Relaxed structures: P41212 SiO2(100) on P-4m2 InGaP2(100) [zincblende (110)]

2 cells of SiO2(100) on 3 of InGaP2(100), with [001] along [011]; the film is strained by +1.7% and −1.2% in the plane and −0.2% along its normal. The learned potential PET-MAD placed the film on the substrate, for up to three pairs of terminations. DFT then relaxed up to 6 Å on each side of the interface, with the rest of the substrate held and the rest of the film rigid, and the same atoms of each slab alone.

The strained slab of P41212 SiO2(100) alone (64 O and 32 Si atoms), relaxed in r2SCAN+rVV10:
96
Lattice="3.9847 5.7092 0 -7.9693 5.7092 0 0 0 32" pbc="T T F"
O 0.278 5.919 6.809
O -3.704 8.776 6.808
O -0.994 9.134 7.248
O 2.992 6.281 7.253
O -2.438 2.631 7.399
O -6.42 5.487 7.406
Si 0.487 0.9 7.561
Si -3.498 3.754 7.557
Si 1.381 6.647 7.563
Si -2.603 9.502 7.563
O -3.036 5.171 8.05
O 0.95 2.319 8.051
O 1.309 6.534 9.221
O -2.673 9.384 9.221
Si 1.175 2.902 9.571
Si -2.81 5.756 9.57
O 0.182 4.132 9.812
O -1.305 6.25 9.817
O -3.804 6.986 9.811
O -5.289 9.105 9.818
Si 0.209 5.731 10.078
Si -3.775 8.584 10.078
O 0.751 1.628 10.483
O -3.234 4.482 10.483
O 0.579 5.996 11.631
O -3.404 8.85 11.631
Si 0.632 1.117 12.017
Si -3.353 3.972 12.017
O -2.374 2.702 12.211
O -6.358 5.557 12.211
O 3.128 6.309 12.351
O -0.857 9.164 12.351
Si 1.615 6.83 12.545
Si -2.37 9.684 12.545
O 1.078 2.344 12.967
O -2.907 5.198 12.967
O 1.17 6.566 14.071
O -2.815 9.42 14.071
Si 1.157 2.868 14.489
Si -2.828 5.723 14.489
O 0.177 4.137 14.684
O -3.808 6.992 14.684
O -1.339 6.241 14.823
O -5.324 9.095 14.823
Si 0.173 5.72 15.017
Si -3.812 8.575 15.017
O 0.71 1.642 15.438
O -3.274 4.496 15.438
O 0.619 5.982 16.544
O -3.366 8.836 16.544
Si 0.632 1.117 16.961
Si -3.353 3.972 16.961
O -2.374 2.702 17.154
O -6.358 5.557 17.154
O 3.128 6.309 17.295
O -0.857 9.164 17.295
Si 1.615 6.83 17.488
Si -2.37 9.684 17.488
O 1.078 2.344 17.91
O -2.907 5.198 17.91
O 1.17 6.566 19.015
O -2.815 9.42 19.015
Si 1.157 2.868 19.433
Si -2.828 5.723 19.433
O 0.177 4.137 19.627
O -3.808 6.992 19.627
O -1.339 6.241 19.766
O -5.324 9.095 19.766
Si 0.173 5.72 19.96
Si -3.812 8.575 19.96
O 0.71 1.642 20.381
O -3.274 4.496 20.381
O 0.619 5.991 21.5
O -3.366 8.845 21.5
Si 0.652 1.151 21.917
Si -3.332 4.006 21.917
O -2.356 2.725 22.093
O -6.34 5.579 22.093
O -0.841 0.611 22.246
O -4.826 3.465 22.246
Si 1.647 6.863 22.407
Si -2.338 9.717 22.407
O 1.123 2.398 22.813
O -2.862 5.253 22.813
O 1.078 6.561 23.924
O -2.906 9.416 23.924
Si 0.968 2.67 24.449
Si -3.017 5.525 24.449
Si -0.111 5.622 24.35
Si -4.095 8.476 24.35
O 0.059 4.087 24.5
O -3.926 6.942 24.5
O -1.487 6.249 24.732
O -5.472 9.104 24.732
O 0.496 1.499 25.295
O -3.489 4.353 25.295

The interface (18 Ga, 18 In, 64 O, 36 P and 32 Si atoms), relaxed in r2SCAN+rVV10:
168
Lattice="3.9847 5.7092 0 -7.9693 5.7092 0 0 0 56" pbc="T T F"
P -0.005 1.449 6.817
P -3.989 7.159 6.817
P -0.005 7.159 6.817
Ga -1.996 2.497 7.512
Ga -5.981 8.206 7.512
Ga -1.996 8.206 7.512
In 0.002 0.016 8.954
In -3.983 5.725 8.954
In 0.002 5.725 8.954
P -1.992 4.179 9.129
P 1.992 4.179 9.129
P -1.992 9.888 9.129
P 0.002 1.523 11.038
P -3.983 7.232 11.038
P 0.002 7.232 11.038
Ga -1.99 2.837 11.103
Ga -5.975 8.547 11.103
Ga -1.99 8.547 11.103
In 0 0 13.061
P -1.992 4.161 13.061
P 1.992 4.161 13.061
In -3.985 5.709 13.061
In 0 5.709 13.061
P -1.992 9.87 13.061
P 0 1.548 15.053
Ga -1.992 2.855 15.053
Ga 1.992 2.855 15.053
P -3.985 7.257 15.053
P 0 7.257 15.053
Ga -1.992 8.564 15.053
In 0 0 17.046
P -1.992 4.161 17.046
P 1.992 4.161 17.046
In -3.985 5.709 17.046
In 0 5.709 17.046
P -1.992 9.87 17.046
P 0 1.548 19.038
Ga -1.992 2.855 19.038
Ga 1.992 2.855 19.038
P -3.985 7.257 19.038
P 0 7.257 19.038
Ga -1.992 8.564 19.038
In 0 0 21.03
P -1.992 4.161 21.03
P 1.992 4.161 21.03
In -3.985 5.709 21.03
In 0 5.709 21.03
P -1.992 9.87 21.03
P 0 1.548 23.023
Ga -1.992 2.855 23.023
Ga 1.992 2.855 23.023
P -3.985 7.257 23.023
P 0 7.257 23.023
Ga -1.992 8.564 23.023
P -2.014 4.159 25.005
P 2.033 4.176 25.033
In -4.028 5.73 25.034
In 0.009 5.66 24.987
P -2.019 9.867 24.977
In 0.029 0.051 25.054
Ga -1.986 2.76 26.92
P -0.037 7.265 26.905
Ga -2.031 8.559 26.939
P 0.076 1.593 27.087
Ga 1.999 2.974 27.095
P -4.047 7.253 27.07
P -1.948 4.161 28.78
In -4.207 5.386 28.791
P 1.979 4.633 28.968
In -7.576 5.622 28.957
In -0.23 6.086 29.083
P -2.025 9.414 29.072
O -1.921 3.246 30.183
O -6.065 6.591 30.189
O -3.536 6.452 30.848
Si 1.928 3.951 31.077
Si -1.86 6.577 31.076
O 0.422 3.456 31.405
Si -5.063 6.932 31.376
Si -1.157 3.698 31.574
O -4.976 8.543 31.568
O -1.518 5.227 31.952
O 2.268 5.28 31.956
O -1.584 7.89 31.969
O -1.617 2.772 32.781
O -5.423 6.245 32.807
Si 2.506 5.519 33.543
Si -1.499 8.388 33.494
O -2.465 9.657 33.679
O 0.031 0.366 33.76
O -3.981 3.135 33.87
Si -6.408 5.549 33.896
Si -2.536 2.457 34.059
O 1.392 6.556 34.099
O 2.23 4.154 34.356
O -1.916 7.124 34.395
O -1.92 2.963 35.445
O -5.894 5.829 35.402
Si 2.08 3.727 35.905
Si -1.904 6.581 35.905
O -0.926 5.311 36.098
O -4.91 8.166 36.098
O 0.591 3.209 36.239
O -3.393 6.064 36.239
Si -0.922 3.73 36.433
Si -4.906 6.585 36.433
O 2.526 4.953 36.854
O -1.459 7.808 36.854
O -1.366 3.466 37.959
O -5.351 6.32 37.959
Si 2.605 5.478 38.377
Si -1.38 8.332 38.377
O 1.625 6.747 38.572
O -2.359 9.601 38.572
O 0.109 0.286 38.71
O -3.876 3.141 38.71
Si -2.364 2.62 38.904
Si -6.348 5.475 38.904
O 2.158 4.251 39.326
O -1.826 7.106 39.326
O -1.917 2.882 40.431
O -5.902 5.737 40.431
Si 2.08 3.727 40.848
Si -1.904 6.581 40.848
O -0.926 5.311 41.041
O -4.91 8.166 41.041
O 0.591 3.209 41.182
O -3.393 6.064 41.182
Si -0.922 3.73 41.376
Si -4.906 6.585 41.376
O 2.526 4.953 41.798
O -1.459 7.808 41.798
O -1.366 3.466 42.902
O -5.351 6.32 42.902
Si 2.605 5.478 43.32
Si -1.38 8.332 43.32
O 1.625 6.747 43.515
O -2.359 9.601 43.515
O 0.109 0.286 43.654
O -3.876 3.141 43.654
Si -2.364 2.62 43.848
Si -6.348 5.475 43.848
O 2.158 4.251 44.269
O -1.826 7.106 44.269
O -1.918 2.891 45.387
O -5.902 5.745 45.387
Si 2.1 3.761 45.804
Si -1.884 6.615 45.804
O -0.907 5.334 45.981
O -4.892 8.189 45.981
O 0.607 3.22 46.133
O -3.378 6.075 46.133
Si -0.889 3.763 46.294
Si -4.874 6.618 46.294
O 2.571 5.008 46.701
O -1.413 7.862 46.701
O -1.458 3.461 47.811
O -5.443 6.316 47.811
Si -2.647 2.522 48.238
Si -6.632 5.377 48.238
Si 2.416 5.28 48.336
Si -1.568 8.134 48.336
O 1.507 6.697 48.387
O -2.478 9.551 48.387
O -0.039 0.295 48.619
O -4.024 3.15 48.619
O 1.944 4.108 49.183
O -2.041 6.963 49.183

The interface (18 Ga, 18 In, 64 O, 36 P and 32 Si atoms), relaxed in r2SCAN+rVV10:
168
Lattice="3.9847 5.7092 0 -7.9693 5.7092 0 0 0 57.6" pbc="T T F"
P -0.005 1.449 7.032
P -3.989 7.159 7.032
P -0.005 7.159 7.032
Ga -1.996 2.497 7.727
Ga -5.981 8.206 7.727
Ga -1.996 8.206 7.727
In 0.002 0.016 9.169
In -3.983 5.725 9.169
In 0.002 5.725 9.169
P -1.992 4.179 9.344
P 1.992 4.179 9.344
P -1.992 9.888 9.344
P 0.002 1.523 11.253
Ga -1.99 2.837 11.318
P -3.983 7.232 11.253
P 0.002 7.232 11.253
Ga -5.975 8.547 11.318
Ga -1.99 8.547 11.318
In 0 0 13.276
P -1.992 4.161 13.276
P 1.992 4.161 13.276
In -3.985 5.709 13.276
In 0 5.709 13.276
P -1.992 9.87 13.276
P 0 1.548 15.268
Ga -1.992 2.855 15.268
Ga 1.992 2.855 15.268
P -3.985 7.257 15.268
P 0 7.257 15.268
Ga -1.992 8.564 15.268
In 0 0 17.261
P -1.992 4.161 17.261
P 1.992 4.161 17.261
In -3.985 5.709 17.261
In 0 5.709 17.261
P -1.992 9.87 17.261
P 0 1.548 19.253
Ga -1.992 2.855 19.253
Ga 1.992 2.855 19.253
P -3.985 7.257 19.253
P 0 7.257 19.253
Ga -1.992 8.564 19.253
In 0 0 21.245
P -1.992 4.161 21.245
P 1.992 4.161 21.245
In -3.985 5.709 21.245
In 0 5.709 21.245
P -1.992 9.87 21.245
P 0 1.548 23.238
Ga -1.992 2.855 23.238
Ga 1.992 2.855 23.238
P -3.985 7.257 23.238
P 0 7.257 23.238
Ga -1.992 8.564 23.238
P -2.008 9.921 25.133
P 1.977 4.134 25.212
In 3.92 5.736 25.223
P -1.972 4.154 25.318
In -3.951 5.702 25.261
In 0.023 5.728 25.259
Ga -1.974 8.515 26.993
P -0.058 1.57 27.242
Ga -5.988 8.526 27.186
P -3.973 7.253 27.262
P 0.021 7.258 27.297
Ga -2.029 2.934 27.432
P -5.832 4.257 28.785
In -4.161 11.048 28.835
In 0.344 5.573 29.183
P 1.992 3.698 29.316
P -2.034 4.586 29.596
In -4.171 6.177 29.571
O 1.977 6.799 29.954
O -1.88 8.776 29.957
O 0.4 0.705 30.974
Si -1.2 1.011 31.325
Si -5.994 6.315 31.549
Si -1.413 9.014 31.496
O -3.81 3.098 31.686
Si -2.283 3.656 31.661
O -5.853 4.755 32.017
O -1.273 2.447 32.069
O 2.18 5.498 32.202
O -2.192 7.869 32.303
O -2.106 4.697 32.904
O -5.981 7.183 32.93
Si 1.876 4.942 33.681
O 0.344 4.446 33.891
Si -2.214 7.674 33.904
O -5.106 9.411 33.991
Si -1.145 5.007 34.182
Si -5.178 7.808 34.189
O -1.078 6.616 34.321
O -3.694 7.17 34.283
O 2.175 6.198 34.632
O -1.86 9.074 34.615
O -1.736 4.503 35.597
O -5.835 7.513 35.624
Si 2.214 6.705 36.144
Si -1.771 9.559 36.144
O -2.75 2.265 36.337
O -6.734 5.12 36.337
O -0.282 1.513 36.478
O -4.266 4.367 36.478
Si -2.754 3.847 36.672
Si -6.738 6.702 36.672
O 1.768 5.478 37.094
O -2.216 8.333 37.094
O -2.309 4.111 38.198
O -6.293 6.966 38.198
Si 1.689 4.954 38.616
Si -2.295 7.808 38.616
O -1.316 6.539 38.811
O -5.301 9.394 38.811
O 0.2 4.436 38.95
O -3.784 7.29 38.95
Si -1.312 4.957 39.144
Si -5.296 7.811 39.144
O 2.136 6.18 39.565
O -1.849 9.035 39.565
O -1.758 4.695 40.67
O -5.742 7.55 40.67
Si 2.214 6.705 41.087
Si -1.771 9.559 41.087
O -2.75 2.265 41.281
O -6.734 5.12 41.281
O -0.282 1.513 41.421
O -4.266 4.367 41.421
Si -2.754 3.847 41.615
Si -6.738 6.702 41.615
O 1.768 5.478 42.037
O -2.216 8.333 42.037
O -2.309 4.111 43.141
O -6.293 6.966 43.141
Si 1.689 4.954 43.559
Si -2.295 7.808 43.559
O -1.316 6.539 43.754
O -5.301 9.394 43.754
O 0.2 4.436 43.893
O -3.784 7.29 43.893
Si -1.312 4.957 44.087
Si -5.296 7.811 44.087
O 2.136 6.18 44.508
O -1.849 9.035 44.508
O -1.77 4.752 45.625
O -5.754 7.607 45.625
O -2.836 2.355 46.031
O -6.821 5.209 46.031
Si 2.187 6.847 45.962
Si -1.798 9.701 45.962
O -0.316 1.637 46.332
O -4.301 4.492 46.332
Si -2.802 3.895 46.535
Si -6.787 6.75 46.535
O 1.701 5.731 47.063
O -2.284 8.586 47.063
O -2.37 3.968 48.065
Si 1.457 4.547 48.056
O -6.355 6.823 48.065
Si -2.527 7.402 48.056
O -1.37 6.377 48.239
O -5.354 9.232 48.239
O 0.091 4.34 48.739
O -3.894 7.195 48.739
Si -1.474 4.874 49.114
Si -5.459 7.728 49.114
O -1.857 5.018 50.57
O -5.842 7.873 50.57

The strained slab of P41212 SiO2(100) alone (64 O and 32 Si atoms), relaxed in r2SCAN+rVV10:
96
Lattice="3.9847 5.7092 0 -7.9693 5.7092 0 0 0 34.56" pbc="T T F"
O -1.82 8.914 6.814
O -2.207 2.611 8.212
Si -1.802 9.209 8.296
O -2.873 10.525 8.748
O -4.396 4.048 9.058
Si -1.852 1.482 9.343
O -0.201 1.419 9.444
Si -2.926 3.575 9.382
O 1.697 5.628 9.395
O -2.311 8.076 9.397
Si -6.933 6.164 9.477
O -2.111 4.819 10.019
O -5.77 6.72 10.354
O -2.635 2.357 10.501
Si 1.685 4.873 10.848
O -5.314 9.282 10.86
Si -2.17 7.824 10.956
O 0.206 4.39 11.231
Si -1.244 5.108 11.353
O -1.075 6.712 11.389
Si -5.118 7.777 11.419
O -3.599 7.333 11.557
O -1.821 9.191 11.75
O 2.274 5.994 11.858
O -1.836 4.634 12.775
O -5.822 7.586 12.847
Si 2.206 6.716 13.309
Si -1.779 9.571 13.309
O -2.758 2.277 13.503
O -6.742 5.132 13.503
O -0.29 1.525 13.643
O -4.274 4.379 13.643
Si -2.762 3.859 13.837
Si -6.747 6.713 13.837
O 1.76 5.49 14.259
O -2.225 8.345 14.259
O -2.317 4.123 15.363
O -6.301 6.977 15.363
Si 1.681 4.965 15.781
Si -2.303 7.82 15.781
O -1.324 6.551 15.976
O -5.309 9.405 15.976
O 0.192 4.447 16.115
O -3.792 7.302 16.115
Si -1.32 4.968 16.309
Si -5.304 7.823 16.309
O 2.128 6.192 16.73
O -1.857 9.047 16.73
O -1.766 4.707 17.836
O -5.751 7.561 17.836
Si 2.206 6.716 18.253
Si -1.779 9.571 18.253
O -2.758 2.277 18.446
O -6.742 5.132 18.446
O -0.29 1.525 18.587
O -4.274 4.379 18.587
Si -2.762 3.859 18.78
Si -6.747 6.713 18.78
O 1.76 5.49 19.202
O -2.225 8.345 19.202
O -2.317 4.123 20.307
O -6.301 6.977 20.307
Si 1.681 4.965 20.725
Si -2.303 7.82 20.725
O -1.324 6.551 20.919
O -5.309 9.405 20.919
O 0.192 4.447 21.058
O -3.792 7.302 21.058
Si -1.32 4.968 21.252
Si -5.304 7.823 21.252
O 2.128 6.192 21.674
O -1.857 9.047 21.674
O -1.778 4.764 22.79
O -5.762 7.618 22.79
Si 2.179 6.859 23.128
Si -1.806 9.713 23.128
O -2.844 2.366 23.196
O -6.829 5.221 23.196
O -0.324 1.649 23.497
O -4.309 4.503 23.497
Si -2.81 3.907 23.7
Si -6.795 6.761 23.7
O 1.693 5.743 24.228
O -2.292 8.598 24.228
O -2.378 3.98 25.23
Si 1.449 4.559 25.221
O -6.363 6.835 25.23
Si -2.536 7.413 25.221
O -1.378 6.389 25.405
O -5.363 9.244 25.405
O 0.082 4.352 25.905
O -3.902 7.207 25.905
Si -1.482 4.885 26.28
Si -5.467 7.74 26.28
O -1.865 5.03 27.735
O -5.85 7.884 27.735
